Relaxed structures from a DFT study of F on O's site next to a vacancy of Al in Al2O3 (R-3c)

They can include metastable forms, forms that only their symmetry keeps from distorting, and reference structures, such as a clean host or a free molecule. Many lattices were held, and may come from another functional. Learned potentials proposed many of the starting structures, and made any amorphous part.

A supercell with the defect (75 Al, 1 F and 113 O atoms, net moment 2 μB), relaxed in HSE06:
189
Lattice="4.7596 10.9917 -4.3321 7.1393 -9.6178 -4.3321 -11.8989 -1.374 -4.3321" pbc="T T T"
Al 0.016 -0.008 -11.085
Al 0.007 -2.739 -10.592
Al -2.372 1.381 -10.589
Al 2.382 1.363 -10.592
O -0.923 4.127 -9.751
O -3.107 -5.382 -9.749
O -0.928 -4.118 -9.74
O -3.112 -2.858 -9.75
O 1.65 -2.861 -9.73
O -0.732 -1.26 -9.739
O 4.032 -1.26 -9.73
O -3.303 0.006 -9.749
O 1.455 0.003 -9.73
O 6.217 0.004 -9.737
O -0.732 1.265 -9.738
O 4.032 1.264 -9.738
O -3.114 2.862 -9.749
O 1.659 2.863 -9.739
O -3.113 5.381 -9.74
Al -4.746 -5.506 -8.905
Al -0.003 -5.498 -8.916
Al -2.381 -1.371 -8.913
Al 2.378 -1.373 -8.911
Al 7.139 -1.375 -8.914
Al 4.759 2.747 -8.909
Al -4.764 2.751 -8.906
Al -0.001 2.751 -8.916
Al -2.382 6.876 -8.885
Al -4.76 8.249 -8.629
Al -4.761 -8.242 -8.413
Al -2.382 -4.12 -8.428
Al 2.377 -4.123 -8.432
Al -4.756 0.006 -8.42
Al -0.004 0.003 -8.433
Al 4.762 0.001 -8.43
Al 9.524 0.004 -8.42
Al -2.388 4.13 -8.421
Al 2.38 4.12 -8.426
O -6.419 -8.342 -7.579
O -1.644 -8.346 -7.583
O 0.729 -6.759 -7.587
O -4.031 -6.749 -7.58
O -6.208 -5.49 -7.587
O -1.459 -5.497 -7.584
O 3.302 -5.499 -7.583
O -4.036 -4.224 -7.586
O 0.729 -4.229 -7.57
O 5.491 -4.24 -7.587
O -6.446 -2.616 -7.579
O -1.66 -2.635 -7.588
O 3.103 -2.634 -7.566
O 7.867 -2.637 -7.582
O -3.844 -1.373 -7.581
O 0.924 -1.369 -7.569
O 5.677 -1.374 -7.571
O 10.428 -1.376 -7.576
O -6.426 -0.133 -7.592
O -1.657 -0.109 -7.583
O 3.112 -0.114 -7.566
O 7.869 -0.109 -7.585
O -4.035 1.486 -7.582
O 0.727 1.485 -7.574
O 5.489 1.488 -7.575
O 10.245 1.496 -7.578
O -6.222 2.735 -7.58
O -1.461 2.752 -7.586
O 3.307 2.75 -7.58
O 8.059 2.76 -7.582
O -4.039 4.008 -7.579
O 0.728 4.011 -7.583
O 5.494 4.013 -7.583
O -1.646 5.602 -7.578
O 3.11 5.603 -7.583
O -3.828 6.871 -7.572
O 0.925 6.864 -7.58
O -6.421 8.125 -7.567
O -4.033 9.743 -7.569
O -3.85 -9.579 -7.534
O -6.436 5.582 -7.537
O -1.616 8.127 -7.537
Al 4.758 -2.759 -6.759
Al -0.013 -2.738 -6.76
Al -2.386 1.379 -6.75
Al 2.383 1.378 -6.759
Al -4.761 5.518 -6.754
Al -2.397 9.609 -6.752
Al -7.142 -6.853 -6.724
Al -2.381 -6.875 -6.74
Al 2.38 -6.876 -6.75
Al -4.765 -2.745 -6.727
Al 9.523 -2.748 -6.738
Al -7.141 1.352 -6.74
Al 7.146 1.38 -6.742
Al -0.006 5.499 -6.738
Al 4.761 5.497 -6.729
Al 2.379 -9.627 -6.256
Al -4.758 -5.49 -6.256
Al -0.01 -5.505 -6.275
Al 4.764 -5.502 -6.266
Al -2.39 -1.374 -6.266
Al 2.381 -1.37 -6.253
Al 7.151 -1.375 -6.275
Al -9.521 2.744 -6.255
Al -4.769 2.755 -6.258
Al -0.006 2.761 -6.276
Al 4.761 2.751 -6.26
Al -2.391 6.876 -6.262
Al 2.38 6.865 -6.254
Al -7.156 -1.442 -6.176
Al 7.087 6.945 -6.179
O 4.032 -9.724 -5.416
O 1.652 -8.133 -5.419
O 6.406 -8.121 -5.414
O -0.92 -6.869 -5.416
O 3.831 -6.865 -5.414
O -3.108 -5.61 -5.418
O 1.642 -5.618 -5.426
O 6.408 -5.602 -5.417
O -5.476 -4.011 -5.411
O -0.738 -4.018 -5.425
O 4.033 -4.008 -5.444
O -3.299 -2.749 -5.416
O 1.459 -2.732 -5.373
O 6.224 -2.745 -5.421
O -5.471 -1.487 -5.41
O -0.736 -1.489 -5.443
O 4.018 -1.476 -5.368
O -7.871 0.1 -5.435
O -3.103 0.115 -5.413
O 1.651 0.108 -5.389
O 6.427 0.11 -5.425
O -10.446 1.39 -5.406
O -5.68 1.367 -5.417
O -0.929 1.387 -5.425
O 3.83 1.37 -5.413
O -7.867 2.629 -5.42
O -3.111 2.637 -5.419
O 1.648 2.645 -5.426
O 6.408 2.632 -5.413
O -5.489 4.232 -5.406
O -0.73 4.231 -5.417
O 4.028 4.227 -5.415
O -3.303 5.497 -5.407
O 1.453 5.494 -5.416
O 6.209 5.489 -5.414
O 4.017 6.746 -5.405
O -0.731 6.752 -5.406
O 1.65 8.354 -5.417
O 3.829 9.623 -5.407
O -7.975 -2.749 -5.33
O -10.282 -1.402 -5.318
O 6.353 8.294 -5.326
Al 4.763 -8.24 -4.572
Al 2.362 -4.154 -4.616
Al -2.4 -4.131 -4.572
Al -4.756 -0.002 -4.57
Al -0.023 0.028 -4.618
Al 4.81 0.023 -4.599
Al -2.382 4.125 -4.58
Al 2.381 4.138 -4.571
Al -9.523 0.002 -4.549
Al 4.755 8.244 -4.548
Al 2.375 -6.877 -4.103
Al -0.038 -2.82 -4.127
Al -4.758 -2.747 -4.078
Al 4.827 -2.737 -4.13
Al -7.139 1.368 -4.097
Al -2.384 1.382 -4.104
Al 2.334 1.429 -4.132
Al 0 5.494 -4.095
Al 4.759 5.495 -4.081
O 3.119 -5.346 -3.256
O 0.92 -4.122 -3.255
O 3.207 -3.062 -3.266
O -1.66 -2.872 -3.253
O 0.498 -1.252 -3.267
O -6.212 -0.002 -3.251
O -1.432 -0.028 -3.254
F 3.295 0.089 -3.299
O -4.021 1.259 -3.25
O 0.734 1.258 -3.254
O -1.65 2.852 -3.251
O 3.102 2.852 -3.255
O 0.92 4.118 -3.252
O -4.019 -1.26 -3.244
O 3.103 5.376 -3.246
Al -2.368 -1.38 -2.389
Al 0.003 2.743 -2.397
Al 0.088 0.004 -1.845

A supercell with the defect (75 Al, 1 F and 113 O atoms), relaxed in HSE06:
189
Lattice="4.7596 10.9917 -4.3321 7.1393 -9.6178 -4.3321 -11.8989 -1.374 -4.3321" pbc="T T T"
Al -0.015 0.005 -11.06
Al -0.024 -2.737 -10.561
Al -2.382 1.38 -10.601
Al 2.363 1.363 -10.584
O -3.124 -5.401 -9.766
O -3.334 0.039 -9.794
O 6.219 -0.002 -9.759
O -0.718 1.279 -9.791
O -0.915 4.136 -9.752
O -0.945 -4.106 -9.695
O -3.098 -2.858 -9.712
O 1.641 -2.864 -9.739
O -0.773 -1.302 -9.687
O 4.019 -1.261 -9.735
O 1.441 -0.013 -9.738
O 4.022 1.259 -9.744
O -3.105 2.869 -9.748
O 1.655 2.855 -9.748
O -3.097 5.39 -9.744
Al -4.789 -5.51 -8.918
Al -0.004 -5.492 -8.89
Al 2.363 -1.382 -8.886
Al 7.141 -1.372 -8.901
Al -0.001 2.744 -8.917
Al 4.759 2.747 -8.903
Al -4.755 2.761 -8.899
Al -2.382 6.865 -8.914
Al -2.476 -1.268 -8.791
Al -4.806 0.036 -8.461
Al -4.755 -8.254 -8.422
Al -2.441 -4.21 -8.449
Al 2.355 -4.113 -8.403
Al -0.018 -0.016 -8.414
Al 4.748 -0.005 -8.407
Al 9.522 -0.002 -8.433
Al -2.375 4.126 -8.426
Al 2.382 4.118 -8.427
Al -4.767 8.244 -8.403
O -3.961 -1.337 -7.747
O -1.641 -0.061 -7.684
O 0.943 6.922 -7.669
O -3.832 -9.623 -7.582
O -6.413 -8.354 -7.593
O -1.644 -8.368 -7.583
O -4.031 -6.774 -7.584
O 0.741 -6.761 -7.581
O -6.227 -5.497 -7.576
O -1.463 -5.534 -7.591
O 3.302 -5.494 -7.584
O -4.087 -4.281 -7.641
O 0.693 -4.211 -7.563
O 5.489 -4.225 -7.594
O -6.397 -2.627 -7.583
O 3.112 -2.637 -7.583
O 7.867 -2.632 -7.587
O 0.901 -1.398 -7.565
O 5.681 -1.377 -7.597
O 10.435 -1.374 -7.579
O -6.427 -0.1 -7.582
O 3.097 -0.114 -7.576
O 7.87 -0.114 -7.595
O -4.027 1.486 -7.569
O 0.725 1.491 -7.584
O 5.483 1.497 -7.599
O 10.247 1.482 -7.592
O 3.299 2.75 -7.579
O -6.213 2.751 -7.573
O -1.452 2.759 -7.59
O 8.059 2.753 -7.604
O -4.026 4.017 -7.574
O 0.73 4.023 -7.593
O 5.488 4.017 -7.583
O -6.427 5.607 -7.562
O -1.64 5.629 -7.6
O 3.112 5.607 -7.583
O -3.843 6.866 -7.573
O -6.425 8.134 -7.561
O -1.705 8.143 -7.56
O -4.035 9.726 -7.566
O -1.916 -2.857 -7.21
Al -4.663 -2.681 -6.848
Al -2.335 1.314 -6.813
Al 7.137 1.379 -6.758
Al 0.011 5.507 -6.761
Al -7.133 -6.871 -6.742
Al -2.378 -6.888 -6.739
Al 2.393 -6.872 -6.737
Al 4.761 -2.743 -6.739
Al 9.509 -2.734 -6.739
Al -7.142 1.377 -6.741
Al 2.371 1.374 -6.734
Al -4.774 5.496 -6.728
Al 4.77 5.504 -6.736
Al -2.408 9.633 -6.705
Al -0.028 -2.706 -6.591
Al -4.747 -5.482 -6.271
Al 0.028 -5.509 -6.257
Al 4.764 -5.49 -6.262
Al -7.103 -1.382 -6.278
Al -9.515 2.744 -6.271
Al -4.743 2.743 -6.252
Al -0.012 2.746 -6.266
Al 4.75 2.758 -6.26
Al 2.397 6.885 -6.282
Al 2.382 -9.615 -6.236
Al 2.373 -1.382 -6.24
Al 7.144 -1.357 -6.243
Al -2.401 6.869 -6.246
Al 7.144 6.879 -6.249
O -2.827 -2.888 -6.039
O 6.359 0.136 -5.483
O 4.032 -9.735 -5.431
O 1.651 -8.136 -5.423
O 6.418 -8.137 -5.42
O -0.914 -6.882 -5.418
O 3.849 -6.878 -5.432
O -3.088 -5.613 -5.429
O 1.678 -5.624 -5.414
O 6.413 -5.615 -5.423
O -0.623 -4.073 -5.355
O -5.394 -3.951 -5.407
O 4.053 -4.017 -5.411
O 1.543 -2.779 -5.394
O -8.028 -2.74 -5.408
O 6.213 -2.743 -5.428
O -10.229 -1.482 -5.393
O -5.379 -1.511 -5.417
O 4.034 -1.485 -5.415
O -7.843 0.099 -5.408
O 1.665 0.126 -5.409
F -3.182 0.17 -5.378
O -10.432 1.371 -5.42
O -5.671 1.364 -5.407
O -0.961 1.351 -5.429
O 3.832 1.388 -5.417
O -7.863 2.634 -5.417
O -3.101 2.62 -5.403
O 1.637 2.646 -5.419
O 6.394 2.663 -5.417
O -5.493 4.231 -5.404
O -0.733 4.241 -5.428
O 4.027 4.245 -5.414
O -3.308 5.496 -5.417
O 1.455 5.516 -5.444
O 6.221 5.504 -5.403
O -0.723 6.769 -5.444
O 4.035 6.768 -5.418
O 1.648 8.357 -5.437
O 6.428 8.359 -5.381
O 3.839 9.615 -5.421
O -0.555 -1.537 -5.324
Al 4.765 -8.246 -4.581
Al -2.273 -4.146 -4.626
Al 2.408 -4.135 -4.562
Al -9.507 -0.002 -4.569
Al -0.014 -0.034 -4.603
Al 4.75 0.005 -4.588
Al -2.386 4.134 -4.583
Al 2.373 4.129 -4.585
Al 4.762 8.246 -4.559
Al -4.797 -0.002 -4.534
Al 2.382 -6.867 -4.095
Al 0.055 -2.711 -4.053
Al 4.766 -2.737 -4.086
Al -7.142 1.379 -4.094
Al -2.348 1.427 -4.065
Al 2.372 1.37 -4.092
Al -0.003 5.501 -4.104
Al 4.759 5.498 -4.086
Al -4.881 -2.742 -4.007
O -1.65 -2.864 -3.278
O -4.012 -1.287 -3.303
O -1.47 0.01 -3.265
O -4.02 1.246 -3.254
O 0.723 1.267 -3.254
O 3.105 2.865 -3.251
O 0.923 4.129 -3.263
O 3.116 -5.388 -3.247
O 0.948 -4.114 -3.218
O 3.132 -2.858 -3.223
O 0.765 -1.25 -3.178
O -6.214 -0.012 -3.248
O 3.311 0.004 -3.246
O -1.636 2.881 -3.247
O 3.107 5.395 -3.246
Al -2.364 -1.375 -2.433
Al 2.408 -1.366 -2.385
Al 0.014 2.749 -2.406
Al 0.022 -0.002 -1.929
